Relaxed surfaces of CuAl (C2/m)

Miller indices refer to the conventional cell with roughly a = 12.1 Å, b = 4.1 Å, c = 6.9 Å, beta = 125.0°. A slab's termination, or an adsorbate's site, needn't be the most stable one. Unless it was free, the lattice is the bulk crystal's, which may come from another functional.

A (51-1) slab (25 Al and 25 Cu atoms), relaxed in RPBE:
50
Lattice="8.123 0 0 -0.1497 8.7078 0 0 0 22.8675" pbc="T T F"
Al 2.083 6.102 7.111
Al 6.015 0.059 7.179
Cu 4.038 1.604 7.202
Al 5.794 5.815 7.246
Cu 3.805 4.295 7.329
Cu -0.027 4.564 7.309
Cu 2.034 0.019 7.377
Al 1.701 2.547 7.52
Al 6.109 2.985 7.48
Cu 7.891 7.149 7.452
Al 0.154 0.428 9.013
Al 3.679 8.691 9.196
Cu 7.988 2.921 9.308
Cu 1.884 4.507 9.258
Al 3.916 2.939 9.382
Cu 1.672 7.189 9.42
Cu 5.977 7.432 9.377
Al 4.02 5.868 9.475
Cu 5.94 1.324 9.617
Al 7.638 5.459 9.633
Al 6.228 3.371 11.118
Cu 7.881 7.465 11.247
Al 1.686 2.909 11.32
Cu 7.85 1.399 11.429
Cu 4.018 1.603 11.438
Al 1.798 5.854 11.434
Cu 5.859 5.854 11.434
Al 2.059 0.092 11.548
Cu 3.838 4.244 11.621
Al 5.491 8.337 11.749
Al 4.081 6.25 13.234
Cu 5.929 1.677 13.25
Cu 1.923 4.519 13.447
Al 7.699 5.841 13.393
Al 7.952 0.062 13.485
Cu 5.742 4.277 13.49
Cu 3.88 0.08 13.56
Cu 1.711 7.202 13.61
Al 8.039 3.018 13.671
Al 3.592 2.573 13.855
Al 2.044 0.454 15.347
Al 5.759 0.017 15.387
Cu 3.828 4.56 15.416
Cu 1.711 2.982 15.49
Cu 7.914 7.414 15.538
Al 5.924 5.894 15.621
Cu 3.622 7.145 15.558
Cu 7.83 1.397 15.666
Al 5.853 2.942 15.688
Al 1.512 5.606 15.757

A (51-1) slab with S added as an adsorbate (25 Al, 25 Cu and 1 S atoms), relaxed in RPBE with the first 27 atoms held:
51
Lattice="8.123 0 0 -0.1497 8.7078 0 0 0 22.8675" pbc="T T F"
Al 6.015 0.059 5.929
Al 2.083 6.102 5.861
Cu 4.038 1.604 5.952
Al 5.794 5.815 5.996
Cu 2.034 0.019 6.127
Cu 3.805 4.295 6.079
Cu -0.027 4.564 6.059
Al 6.109 2.985 6.23
Cu 7.891 7.149 6.202
Al 1.701 2.547 6.27
Al 0.154 0.428 7.763
Al 3.679 8.691 7.946
Cu 1.884 4.507 8.008
Al 3.916 2.939 8.132
Cu 7.988 2.921 8.058
Cu 5.977 7.432 8.127
Al 4.02 5.868 8.225
Cu 1.672 7.189 8.17
Cu 5.94 1.324 8.367
Al 7.638 5.459 8.383
Al 6.228 3.371 9.868
Cu 7.881 7.465 9.997
Al 1.686 2.909 10.07
Cu 7.85 1.399 10.179
Cu 4.018 1.603 10.188
Al 1.798 5.854 10.184
Cu 5.859 5.854 10.184
Al 2.062 0.089 10.313
Cu 3.837 4.244 10.395
Al 5.497 8.338 10.484
Al 4.093 6.278 11.936
Cu 5.931 1.677 11.964
Al 7.686 5.874 12.096
Al 7.969 0.067 12.222
Cu 1.91 4.529 12.228
Cu 3.876 0.074 12.284
Cu 5.747 4.297 12.286
Al 8.026 3.036 12.417
Cu 1.723 7.172 12.421
Al 3.586 2.561 12.562
Al 2.094 0.436 14.111
Cu 3.843 4.535 14.139
Al 5.603 8.702 14.066
Cu 1.739 2.935 14.206
Cu 3.661 7.112 14.296
Cu 7.929 7.525 14.28
Cu 7.838 1.413 14.38
Al 5.783 2.84 14.412
Al 5.956 5.867 14.405
Al 1.575 5.598 14.553
S 7.809 5.807 15.884

A (51-1) slab with S added as an adsorbate (25 Al, 25 Cu and 1 S atoms), relaxed in RPBE with the first 27 atoms held:
51
Lattice="8.123 0 0 -0.1497 8.7078 0 0 0 22.8675" pbc="T T F"
Al 6.015 0.059 5.929
Al 2.083 6.102 5.861
Cu 4.038 1.604 5.952
Al 5.794 5.815 5.996
Cu 2.034 0.019 6.127
Cu 3.805 4.295 6.079
Cu -0.027 4.564 6.059
Al 6.109 2.985 6.23
Cu 7.891 7.149 6.202
Al 1.701 2.547 6.27
Al 0.154 0.428 7.763
Al 3.679 8.691 7.946
Cu 1.884 4.507 8.008
Al 3.916 2.939 8.132
Cu 7.988 2.921 8.058
Cu 5.977 7.432 8.127
Al 4.02 5.868 8.225
Cu 1.672 7.189 8.17
Cu 5.94 1.324 8.367
Al 7.638 5.459 8.383
Al 6.228 3.371 9.868
Cu 7.881 7.465 9.997
Al 1.686 2.909 10.07
Cu 7.85 1.399 10.179
Cu 4.018 1.603 10.188
Al 1.798 5.854 10.184
Cu 5.859 5.854 10.184
Al 2.058 0.098 10.309
Cu 3.838 4.241 10.362
Al 5.494 8.358 10.476
Al 4.066 6.257 11.944
Cu 5.931 1.663 12.077
Al 7.707 5.811 12.108
Cu 5.746 4.282 12.231
Cu 1.908 4.518 12.182
Cu 3.884 0.076 12.297
Al 7.941 0.076 12.252
Al 8.057 2.993 12.419
Cu 1.692 7.192 12.36
Al 3.562 2.564 12.544
Al 2.083 0.448 14.067
Cu 3.776 4.602 14.077
Al 5.575 8.657 14.145
Cu 1.752 2.971 14.23
Cu 7.916 7.361 14.242
Cu 3.56 7.108 14.267
Al 5.74 3.048 14.394
Al 5.907 5.892 14.365
Cu 7.933 1.376 14.465
Al 1.444 5.54 14.511
S 6.074 1.426 15.925
